Relaxed surfaces of ZrY2N3 (C2/m)

Miller indices refer to the conventional cell with roughly a = 5.8 Å, b = 10.1 Å, c = 5.8 Å, beta = 109.5°. A slab's termination, or an adsorbate's site, needn't be the most stable one. Unless it was free, the lattice is the bulk crystal's, which may come from another functional.

A (10-1) slab (30 N, 20 Y and 10 Zr atoms), relaxed in r2SCAN:
60
Lattice="6.7615 0 0 0 10.1053 0 0 0 24.9918" pbc="T T F"
N 1.55 0 7.747
N 5.128 3.285 7.744
Y 0.002 5.053 7.736
Y 3.373 5.053 7.75
N 5.128 6.821 7.744
N 5.196 0 7.78
Y 3.374 1.684 7.763
N 1.641 3.3 7.84
N 1.641 6.805 7.84
Y 3.374 8.422 7.763
Zr 6.753 1.664 7.92
Zr 6.753 8.442 7.92
N 0.022 1.728 10.008
N 3.272 5.053 10.032
N 0.022 8.377 10.008
N 3.328 1.735 10.12
Zr 1.698 3.391 10.128
Y 5.049 3.386 10.145
N 0.098 5.053 10.059
Zr 1.698 6.715 10.128
Y 5.049 6.719 10.145
N 3.328 8.37 10.12
Y 1.706 0 10.157
Y 5.016 0 10.157
N 1.705 3.318 12.415
N 1.705 6.787 12.415
N 1.767 0 12.493
N 4.951 0 12.499
Zr 3.359 1.696 12.496
Y 6.74 1.682 12.496
Y 3.359 5.053 12.496
Y 6.74 5.053 12.496
Zr 3.359 8.409 12.496
Y 6.74 8.424 12.496
N 5.013 3.318 12.577
N 5.013 6.787 12.577
Y 1.701 0 14.835
Y 5.012 0 14.835
Y 1.668 3.386 14.846
Y 1.668 6.719 14.846
N 3.389 1.735 14.872
Zr 5.02 3.391 14.864
N 6.62 5.053 14.933
Zr 5.02 6.715 14.864
N 3.389 8.37 14.872
N 6.696 1.728 14.984
N 3.445 5.053 14.96
N 6.696 8.377 14.984
Zr 6.726 1.664 17.072
Zr 6.726 8.442 17.072
N 1.521 0 17.212
N 5.168 0 17.244
Y 3.343 1.684 17.229
N 1.59 3.285 17.248
N 5.077 3.3 17.151
Y 3.344 5.053 17.242
N 1.59 6.821 17.248
N 5.077 6.805 17.151
Y 3.343 8.422 17.229
Y 6.716 5.053 17.256

A (131) slab (30 N, 20 Y and 10 Zr atoms), relaxed in r2SCAN:
60
Lattice="7.5535 0 0 3.0471 9.0493 0 0 0 25.0006" pbc="T T F"
N 4.036 1.178 7.745
N 8.678 7.05 7.748
Y 6.428 7.91 7.735
Y 6.447 0.386 7.765
N 7.283 2.688 7.751
Y 4.908 3.393 7.767
N 2.54 4.089 7.787
N 5.758 5.61 7.847
Y 3.384 6.387 7.751
N 4.181 8.754 7.841
Zr 1.885 1.902 7.927
Zr 7.937 4.879 7.929
N 1.881 1.829 10.015
N 7.88 4.919 10.015
N 3.5 6.449 10.048
N 6.48 0.35 10.102
Y 4.178 1.118 10.14
N 4.93 3.457 10.125
Zr 5.656 5.665 10.137
N 6.351 7.872 10.063
Zr 4.165 8.638 10.135
Y 7.151 2.625 10.165
Y 2.683 4.164 10.178
Y 8.703 7.18 10.151
N 5.678 5.594 12.418
N 4.122 8.702 12.408
Zr 6.429 0.373 12.501
N 4.241 1.176 12.492
Y 1.899 1.888 12.5
N 7.111 2.599 12.509
Zr 4.923 3.402 12.5
Y 7.956 4.906 12.51
Y 3.423 6.412 12.5
Y 6.443 7.919 12.491
N 2.723 4.122 12.593
N 8.721 7.231 12.582
Y 4.201 1.15 14.835
Y 5.695 5.645 14.85
Y 4.162 8.661 14.823
N 6.421 0.319 14.876
Y 7.174 2.657 14.86
N 4.871 3.425 14.898
Zr 2.681 4.186 14.866
N 8.047 4.952 14.938
Zr 8.743 7.159 14.864
N 1.917 1.946 14.985
N 3.345 6.376 14.953
N 6.519 7.905 14.985
Zr 1.913 1.873 17.074
Zr 6.462 7.945 17.072
Y 6.444 0.382 17.234
N 4.069 1.087 17.25
Y 4.905 3.389 17.235
N 2.665 4.071 17.16
Y 3.461 6.437 17.249
N 8.641 7.214 17.154
N 4.305 8.735 17.214
N 7.315 2.597 17.256
Y 7.971 4.914 17.266
N 5.72 5.774 17.252
